Relaxed structures: amorphous Ge37Sb14Te39Se10

A learned potential made each cell by melting and quenching, and DFT then relaxed it at 0 K.

A cell of the glass, with its volume free (37 Ge, 14 Sb, 10 Se and 39 Te atoms), relaxed in r2SCAN+rVV10:
100
Lattice="14.5269 0 0 0 14.5269 0 0 0 14.5269" pbc="T T T"
Ge 6.349 1.569 0.083
Ge 13.603 8.881 0.335
Se 14.067 11.298 0.29
Te 0.787 4.147 0.415
Se 12.097 1.558 0.788
Sb 3.273 6.671 1.231
Te 8.591 0.635 1.254
Te 5.728 8.198 1.475
Te 8.767 4.535 1.649
Se 11.106 9.107 1.645
Te 4.901 3.107 1.769
Ge 10.588 11.44 1.775
Ge 13.195 4.787 2.051
Te 1.211 14.199 2.056
Te 7.92 11.425 2.378
Ge 0.615 11.659 2.394
Ge 13.269 0.418 2.557
Ge 2.891 10.559 2.568
Te 14.439 7.227 3.044
Ge 8.519 6.921 3.107
Ge 7.189 3.014 3.327
Ge 11.867 12.986 3.378
Te 4.229 12.58 3.597
Ge 7.742 13.849 3.714
Ge 12.135 8.653 3.994
Se 13.541 11.472 4.192
Te 13.83 2.319 4.287
Te 3.905 8.671 4.325
Te 2.628 4.905 4.358
Te 10.847 6.123 4.363
Ge 7.48 9.531 4.421
Te 6.666 5.427 4.594
Se 10.226 1.95 4.946
Te 4.77 1.769 5.134
Sb 10.033 13.619 5.286
Ge 5.318 10.927 5.352
Ge 0.656 6.315 5.499
Te 9.833 10.423 5.471
Ge 1.065 0.524 5.638
Ge 2.169 8.268 6.282
Ge 12.232 2.145 6.621
Te 6.968 12.961 6.628
Sb 3.788 3.904 6.712
Ge 8.637 2.36 6.761
Ge 8.101 4.861 6.781
Ge 9.987 6.459 6.821
Ge 6.554 0.99 6.854
Se 1.499 10.488 6.933
Ge 5.909 7.538 7.04
Te 13.323 14.152 6.97
Te 12.958 8.713 7.108
Ge 13.885 4.655 7.23
Ge 3.741 11.258 7.346
Te 1.432 2.535 7.5
Te 3.276 13.809 7.682
Sb 10.241 8.958 7.923
Se 3.646 7.512 8.058
Te 11.319 5.044 8.521
Se 6.596 5.58 8.507
Te 7.04 9.608 8.586
Se 9.969 1.718 8.652
Ge 13.726 12.27 9.139
Te 6.07 1.737 9.305
Te 0.716 5.686 9.338
Ge 13.712 7.757 9.421
Ge 1.393 13.562 9.466
Sb 8.357 14.305 9.617
Ge 13.468 1.602 9.76
Sb 4.407 10.175 9.777
Te 10.394 11.828 9.781
Sb 7.985 7.681 10.548
Sb 1.602 1.455 10.607
Te 0.251 9.766 10.754
Te 6.314 12.007 11.037
Te 11.732 7.259 11.075
Te 12.935 13.856 11.339
Te 2.494 12.114 11.507
Sb 4.527 14.135 11.712
Te 12.462 3.284 11.864
Sb 5.442 7.625 11.934
Te 8.317 4.459 11.964
Te 9.236 0.704 12.098
Ge 10.836 10.811 12.135
Ge 6.495 2.403 12.163
Te 4.074 3.73 12.269
Ge 12.792 9.322 12.467
Ge 13.657 5.659 12.617
Te 9.043 9.084 12.893
Sb 0.674 14.497 12.954
Te 2.016 8.128 13.669
Sb 5.913 9.962 13.66
Ge 13.908 2.179 13.83
Ge 8.306 13.266 13.772
Ge 10.161 3.588 13.932
Sb 7.185 6.26 13.954
Se 10.774 12.468 14.047
Sb 3.159 10.623 14.343
Ge 4.874 4.966 14.38
Te 11.637 5.909 14.494
Te 4.88 13.906 14.515

A cell of the glass, with its volume free (37 Ge, 14 Sb, 10 Se and 39 Te atoms), relaxed in r2SCAN+rVV10:
100
Lattice="14.5696 0 0 0 14.5696 0 0 0 14.5696" pbc="T T T"
Te 13.253 0.82 0.224
Te 10.209 2.938 0.327
Te 1.271 3.284 0.45
Ge 1.169 14.52 0.722
Te 0.464 11.896 0.766
Se 6.684 3.412 0.959
Ge 0.359 7.606 1.149
Ge 11.467 9.848 1.082
Te 12.656 5.939 1.169
Se 11.008 12.187 1.203
Ge 9.236 8.725 1.418
Ge 4.486 4.755 1.573
Ge 8.628 4.897 1.562
Ge 5.383 9.207 1.604
Sb 6.185 13.41 1.664
Se 4.259 0.746 2.046
Te 7.542 10.547 2.411
Te 6.05 6.835 2.487
Ge 14.295 4.245 2.938
Te 1.835 6.117 2.949
Te 3.203 10.014 3.004
Te 13.151 9.417 3.083
Te 9.661 0.181 3.179
Ge 1.136 0.167 3.255
Sb 6.836 2.034 3.37
Ge 12.101 7.068 3.481
Ge 4.721 12.153 3.577
Ge 11.105 2.418 3.669
Te 9.53 7.422 3.733
Ge 3.397 14.192 4.043
Te 13.552 13.49 4.058
Te 8.827 3.936 4.198
Se 0.9 2.25 4.514
Te 4.581 3.546 4.625
Ge 3.561 7.845 4.767
Se 10.554 11.251 4.856
Te 13.485 5.808 5.301
Ge 10.144 13.626 5.6
Sb 0.479 10.954 5.672
Ge 5.767 11.579 5.705
Ge 4.134 1.247 5.817
Ge 13.933 0.851 5.864
Te 5.994 9.006 5.961
Ge 7.716 13.049 6.225
Te 6.737 0.916 6.255
Te 11.621 2.105 6.375
Ge 12.406 10.745 6.351
Ge 9.386 9.253 6.489
Ge 11.354 4.879 6.743
Te 1.626 8.429 6.65
Ge 6.505 4.756 6.964
Se 11.686 8.649 7.192
Te 3.729 12.155 7.235
Se 4.476 6.088 7.624
Ge 0.772 0.01 7.792
Te 8.804 6.403 7.766
Ge 3.946 9.47 7.806
Te 3.007 1.475 8.139
Te 12.348 12.705 8.132
Sb 0.244 3.798 8.236
Sb 0.427 11.799 8.475
Ge 7.834 12.984 8.689
Ge 9.405 2.733 9.009
Te 12.581 5.3 9.096
Te 8.884 10.584 9.104
Te 6.563 3.045 9.226
Te 9.633 0.053 9.545
Te 13.937 1.432 9.521
Ge 3.985 5.863 9.959
Te 14.12 9.432 10.034
Te 5.585 13.057 10.038
Sb 7.477 7.236 10.053
Ge 6.33 9.793 10.149
Sb 2.074 4.031 10.501
Te 3.503 8.426 10.606
Te 2.028 13.107 11.208
Sb 6.169 4.959 11.257
Se 10.346 2.535 11.401
Sb 10.92 10.307 11.603
Te 0.351 5.829 11.81
Te 9.755 7.192 11.763
Se 12.21 12.709 12.008
Sb 0.561 10.872 12.282
Ge 6.124 13.898 12.473
Ge 7.035 9.415 12.622
Sb 14.138 2.953 12.729
Te 4.514 1.4 12.843
Sb 11.547 4.426 12.846
Ge 8.253 2.501 13.021
Se 8.837 10.916 13.242
Sb 2.568 8.915 13.257
Te 12.658 8.964 13.515
Ge 2.914 13.994 13.507
Te 8.426 14.439 13.493
Te 4.142 5.921 13.718
Ge 4.93 10.05 13.876
Sb 7.955 7.167 14.044
Ge 4.834 12.501 14.11
Ge 1.561 5.852 14.23
Ge 12.741 12.842 14.29

A cell of the glass, with its volume free (37 Ge, 14 Sb, 10 Se and 39 Te atoms), relaxed in r2SCAN+rVV10:
100
Lattice="14.4813 0 0 0 14.4813 0 0 0 14.4813" pbc="T T T"
Te 7.916 2.569 0.159
Ge 5.49 3.746 0.211
Se 1.238 0.37 0.929
Ge 0.857 9.577 0.877
Te 9.491 9.8 1.09
Ge 12.465 4.43 1.245
Te 0.836 4.069 1.329
Ge 6.377 5.912 1.429
Ge 5.025 9.71 1.356
Sb 4.256 14.097 1.411
Te 3.945 7.223 1.759
Se 6.843 13.634 1.849
Te 9.547 5.532 1.917
Te 4.228 2.314 2.277
Ge 8.373 1.086 2.433
Te 13.683 8.282 2.388
Te 2.673 10.852 2.401
Se 12.348 1.817 2.631
Ge 11.873 10.988 2.921
Ge 0.362 1.836 2.962
Ge 0.5 6.14 3.314
Te 9.647 12.575 3.574
Ge 6.498 2.299 3.654
Te 13.711 12.955 3.784
Te 7.502 8.706 3.935
Te 6.586 4.906 4.073
Sb 10.25 7.567 4.076
Te 12.648 5.555 4.591
Ge 2.067 9.684 4.749
Sb 5.917 11.9 4.724
Te 2.756 13.941 4.819
Ge 2.24 7.091 4.92
Ge 11.809 1.625 4.969
Se 9.786 2.947 5.104
Te 2.261 3.724 5.07
Te 11.95 9.876 5.473
Ge 8.368 10.811 5.454
Ge 14.437 10.881 5.65
Sb 11.493 13.435 5.559
Ge 5.777 1.6 5.888
Sb 4.396 5.482 5.885
Ge 3.346 1.585 6.094
Te 4.1 10.336 6.335
Ge 6.782 7.639 6.411
Ge 6.541 13.847 6.494
Sb 13.713 2.352 6.806
Te 9.399 6.726 6.777
Ge 13.537 5.061 7.008
Ge 1.007 6.632 7.054
Se 8.88 14.163 7.132
Ge 9.256 2.112 7.305
Te 14.334 12.919 7.605
Ge 2.739 13.124 7.716
Te 6.744 3.112 7.779
Sb 0.559 9.111 7.872
Ge 9.69 9.236 8.163
Te 6.936 9.741 8.157
Te 2.666 1.375 8.608
Te 2.94 6.004 8.737
Sb 11.571 2.246 8.793
Te 5.543 13.285 8.848
Ge 12.071 5.046 9.134
Te 12.639 8.495 9.148
Ge 2.66 9.162 9.717
Ge 5.261 1.422 9.771
Te 6.444 6.094 9.836
Ge 8.208 12.733 9.824
Ge 9.207 5.874 10.007
Te 11.141 12.448 10.129
Ge 0.091 12.319 10.188
Te 14.347 3.79 10.313
Te 2.639 11.881 10.413
Se 9.53 8.33 10.651
Ge 6.977 8.666 10.796
Te 8.327 0.834 10.855
Ge 1.955 5.296 11.109
Se 3.745 3.565 11.151
Sb 13.052 10.333 11.316
Se 0.862 8.544 11.425
Te 14.478 0.09 11.658
Sb 11.319 0.331 11.669
Sb 11.966 4.327 12.088
Te 7.388 11.46 12.209
Se 9.048 4.863 12.281
Ge 6.513 5.356 12.472
Te 4.509 0.161 12.973
Sb 10.094 11.094 13.084
Ge 3.552 2.689 13.363
Ge 2.14 8.69 13.436
Te 4.024 10.443 13.398
Te 3.047 6.264 13.543
Ge 1.383 13.024 13.524
Sb 7.522 14.354 13.465
Te 12.888 6.448 13.613
Te 6.888 7.807 13.612
Ge 0.993 2.221 13.78
Se 11.953 2.614 14.052
Sb 9.727 7.245 14.077
Te 10.521 13.67 14.248
Te 13.812 11.462 14.411

A cell of the glass, with its volume free (37 Ge, 14 Sb, 10 Se and 39 Te atoms), relaxed in r2SCAN+rVV10:
100
Lattice="14.552 0 0 0 14.552 0 0 0 14.552" pbc="T T T"
Te 4.069 12.583 0.178
Sb 4.611 0.84 0.261
Te 2.809 7.146 0.457
Ge 14.277 1.383 0.641
Te 9.502 5.247 0.574
Te 13.625 5.836 0.603
Te 5.431 4.65 0.928
Ge 11.626 11.209 0.933
Te 5.495 9.297 0.992
Te 1.87 2.708 1.472
Sb 0.566 8.496 1.531
Ge 7.816 10.51 1.517
Ge 0.158 13.618 1.53
Ge 7.342 13.156 1.645
Te 12.086 2.367 1.709
Sb 6.758 6.913 2.102
Ge 11.006 7.775 2.242
Ge 2.453 12.883 2.212
Ge 3.395 5.498 2.665
Te 9.767 13.557 2.689
Se 12.369 9.818 2.966
Ge 6.466 2.876 3.123
Sb 13.913 4.543 3.224
Te 2.016 10.559 3.423
Te 8.864 8.807 3.654
Te 13.26 13.331 3.748
Ge 6.113 13.686 3.826
Te 1.002 6.95 3.883
Te 3.574 14.519 3.961
Sb 11.556 5.862 4.235
Se 7.848 4.643 4.327
Te 4.968 7.317 4.292
Te 4.314 3.274 4.8
Ge 10.53 10.853 4.766
Te 6.108 11.237 4.9
Ge 9.514 0.116 5.042
Se 11 2.028 5.041
Ge 14.281 11.066 5.023
Se 0.695 1.968 5.085
Sb 13.178 7.881 5.474
Te 7.106 0.884 5.567
Ge 5.893 5.179 5.675
Ge 13.862 0.19 6.017
Sb 3.398 12.055 6.114
Ge 9.445 7.449 6.174
Ge 10.18 4.086 6.29
Se 11.087 9.249 6.719
Ge 8.188 11.257 6.732
Se 10.461 13.427 6.831
Te 1.879 5.491 6.944
Ge 0.454 3.3 7.055
Te 0.673 12.716 7.123
Ge 11.74 1.039 7.431
Te 7.339 8.698 7.614
Te 12.616 4.074 7.736
Te 3.323 9.509 7.661
Ge 14.171 6.727 7.881
Te 4.557 13.731 8.088
Sb 0.547 9.342 8.268
Sb 6.689 4.997 8.374
Te 5.128 2.697 8.502
Ge 6.908 12.568 8.582
Te 9.437 2.57 8.687
Te 1.057 1.708 9.07
Te 10.582 6.771 9.054
Te 4.622 6.66 9.507
Ge 3.052 4.191 9.57
Ge 8.806 8.519 9.877
Ge 3.335 11.166 9.926
Te 9.888 10.903 9.99
Te 12.504 13.991 10.065
Sb 7.694 0.054 10.256
Te 5.985 10.735 10.31
Ge 11.293 3.22 10.512
Ge 13.4 1.854 10.672
Ge 0.978 8.393 10.689
Te 0.595 5.747 10.9
Ge 11.215 5.582 11.329
Ge 10.201 14.403 11.327
Se 13.386 9.077 11.537
Te 7.265 4.194 11.688
Sb 4.162 0.991 11.949
Te 3.068 9.237 11.927
Se 3.681 3.539 12.132
Ge 7.825 7.851 12.134
Sb 5.501 6.4 12.206
Te 1.592 14.429 12.21
Sb 6.623 12.873 12.32
Se 10.373 1.995 12.411
Ge 13.137 6.827 12.448
Ge 8.908 11.459 12.392
Ge 9.107 5.795 12.583
Ge 0.176 2.016 12.812
Se 10.426 13.041 13.302
Sb 1.532 4.362 13.617
Ge 8.611 9.488 13.853
Ge 11.735 4.055 14.188
Te 11.168 8.832 14.158
Te 7.421 0.63 14.388
Te 14.101 11.721 14.432

A cell of the glass, with its volume free (37 Ge, 14 Sb, 10 Se and 39 Te atoms), relaxed in r2SCAN+rVV10:
100
Lattice="14.3954 0 0 0 14.3954 0 0 0 14.3954" pbc="T T T"
Ge 2.762 6.429 0.001
Ge 8.103 8.093 0.07
Te 1.565 10.507 0.102
Ge 0.582 5.157 0.225
Te 11.164 3.949 0.534
Te 6.955 13.378 0.547
Te 3.554 3.599 0.881
Te 11.761 10.63 0.859
Se 7.126 5.976 1.064
Ge 13.763 13.476 1.476
Te 1.17 0.933 1.638
Ge 13.979 9.131 1.576
Sb 4.995 0.811 1.9
Sb 4.219 7.72 1.86
Ge 13.322 4.389 1.963
Te 11.455 0.219 2.241
Te 10.513 7.297 2.432
Te 7.237 9.536 2.406
Te 3.858 12.431 2.388
Sb 9.051 11.707 2.714
Ge 9.122 4.826 2.779
Te 7.156 2.645 2.892
Ge 4.243 5.213 3.021
Te 14.328 11.683 3.327
Ge 12.8 2.257 3.402
Se 2.482 8.936 3.427
Te 12.938 6.557 3.469
Se 1.837 5.196 3.838
Ge 1.894 14.008 3.953
Te 3.712 1.835 4.403
Ge 5.057 11.269 4.513
Ge 8.885 8.236 4.594
Te 7.188 13.017 4.568
Ge 9.024 1.254 4.671
Te 10.758 3.466 4.729
Se 7.754 5.861 4.755
Ge 5.883 3.97 4.891
Te 10.576 10.623 4.942
Ge 2.151 7.211 5.035
Sb 12.378 13.203 5.242
Te 14.203 1.156 5.381
Se 4.424 6.872 5.934
Ge 5.413 0.701 6.239
Ge 1.753 3.454 6.316
Te 3.768 12.711 6.511
Sb 1.578 10.789 6.647
Te 7.581 2.285 6.706
Se 10.504 7.084 6.7
Ge 4.52 9.438 6.666
Ge 8.692 11.763 6.69
Sb 0.355 7.698 7.013
Te 7.173 9.373 6.963
Te 13.912 4.913 7.051
Te 10.423 14.375 7.172
Ge 3.43 5.129 7.446
Sb 11.858 2.495 7.535
Ge 8.41 5.978 7.508
Te 13.705 12.158 7.617
Ge 4.385 1.732 8.289
Te 1.829 1.813 8.574
Ge 9.958 4.163 8.69
Ge 2.27 6.867 8.721
Se 10.034 10.596 8.976
Sb 11.038 8.051 9.081
Te 5.161 4.2 9.176
Te 7.051 13.178 9.218
Ge 2.105 10.691 9.274
Te 3.989 8.795 9.487
Te 13.119 1.355 9.904
Ge 4.765 14.285 9.917
Sb 7.633 10.102 9.98
Te 8.494 2.631 10.273
Te 8.591 7.283 10.3
Sb 0.001 9.383 10.26
Te 11.812 5.164 10.432
Ge 11.431 13.686 10.356
Se 1.281 5.87 10.637
Ge 3.105 12.525 10.673
Ge 2.603 3.686 11.008
Ge 8.914 13.633 11.199
Sb 12.922 11.538 11.439
Te 5.02 1.219 12.182
Ge 12.088 2.555 12.19
Ge 8.286 4.2 12.338
Te 4.681 11.215 12.261
Te 1.596 14.022 12.263
Sb 1.527 8.336 12.533
Te 8.666 11.209 12.621
Sb 11.077 9.697 12.683
Sb 10.319 5.902 12.761
Se 6.224 7.993 12.775
Ge 7.518 0.555 12.897
Te 0.376 3.154 12.895
Ge 3.993 4.852 12.956
Te 11.479 14.345 13.046
Ge 6.339 5.611 13.175
Ge 14.278 12.409 13.595
Te 13.523 7.297 13.654
Ge 4.204 13.365 13.877
Se 8.159 2.535 14.068

A cell of the glass, with its volume free (37 Ge, 14 Sb, 10 Se and 39 Te atoms), relaxed in r2SCAN+rVV10:
100
Lattice="14.4411 0 0 0 14.4411 0 0 0 14.4411" pbc="T T T"
Te 5.709 0.523 0.014
Ge 0.612 12.951 0.05
Sb 11.155 11.703 0.402
Te 7.233 4.532 0.643
Se 8.785 8.131 0.578
Ge 2.462 1.469 0.707
Ge 1.006 8.898 0.827
Ge 2.147 11.131 0.791
Te 14.419 2.556 0.869
Ge 8.675 12.47 0.917
Sb 8.384 0.704 1.015
Ge 6.686 9.434 1.072
Ge 13.042 8.31 1.267
Ge 4.99 5.709 1.448
Te 11.514 0.199 2.346
Te 13.007 5.937 2.443
Ge 4.76 1.103 2.639
Te 2.517 7.637 2.57
Te 4.05 11.511 2.581
Sb 14.425 14.117 2.596
Sb 11.879 10.205 2.849
Te 8.018 10.915 2.867
Se 9.366 3.291 3.122
Ge 4.614 3.713 3.073
Se 14.231 11.49 3.073
Te 6.148 7.598 3.199
Se 6.914 14.426 3.389
Se 2.194 3.668 3.614
Ge 2.267 12.875 4.146
Se 9.982 8.095 4.231
Sb 11.411 2.189 4.448
Ge 4.028 9.02 4.401
Ge 1.191 6.002 4.576
Se 3.74 0.321 4.996
Ge 8.009 6.519 4.969
Sb 11.903 6.569 5.042
Ge 8.08 3.044 5.11
Te 10.714 12.364 5.271
Te 5.769 4.271 5.422
Te 13.783 8.747 5.413
Te 14.291 0.47 5.605
Ge 7.604 0.686 5.577
Ge 2.046 2.048 5.563
Ge 10.011 0.347 5.954
Se 6.767 11.363 6.065
Te 3.275 6.73 6.225
Te 1.814 11.098 6.229
Te 9.807 4.344 6.618
Te 0.098 4.686 7.034
Ge 9.013 11.311 6.961
Ge 5.667 0.945 7.174
Te 6.946 7.711 7.238
Sb 9.882 8.805 7.524
Ge 1.752 8.481 7.572
Ge 13.441 2.271 7.691
Ge 2.493 3.53 7.657
Ge 12.509 9.6 7.695
Ge 5.714 12.856 7.662
Ge 3.61 11.572 8.112
Ge 9.873 0.637 8.412
Sb 7.599 5.182 8.426
Te 13.065 11.996 8.684
Se 1.16 1.712 8.882
Ge 12.147 5.935 8.877
Te 7.596 1.831 9.011
Ge 9.169 12.789 8.954
Te 4.009 9.223 9.179
Te 13.604 8.113 9.584
Ge 11.518 2.073 9.75
Te 6.757 12.224 9.975
Te 2.157 12.766 10.011
Te 2.791 5.473 10.223
Ge 10.941 11.718 10.242
Te 9.623 5.898 10.312
Te 9.883 9.325 10.361
Te 4.372 1.811 10.532
Te 13.387 4.446 10.795
Sb 5.541 5.036 10.861
Te 13.062 0.461 11.181
Sb 1.858 2.984 11.306
Sb 1.779 10.014 11.295
Sb 9.493 2.889 11.569
Sb 4.345 13.588 11.757
Te 6.104 7.524 12.112
Ge 11.445 13.083 12.296
Te 9.138 0.155 12.492
Te 13.929 11.2 12.877
Ge 5.798 3.046 13.003
Se 1.974 0.056 13.098
Te 1.824 7.427 13.194
Te 12.161 7.814 13.25
Te 3.815 10.747 13.174
Ge 8.351 6.32 13.314
Ge 9.731 9.794 13.339
Te 7.405 11.342 13.371
Sb 13.337 5.234 13.537
Te 10.971 3.595 14.006
Te 3.352 3.754 13.985
Ge 12.378 1.183 14.145
Ge 4.419 7.829 14.294
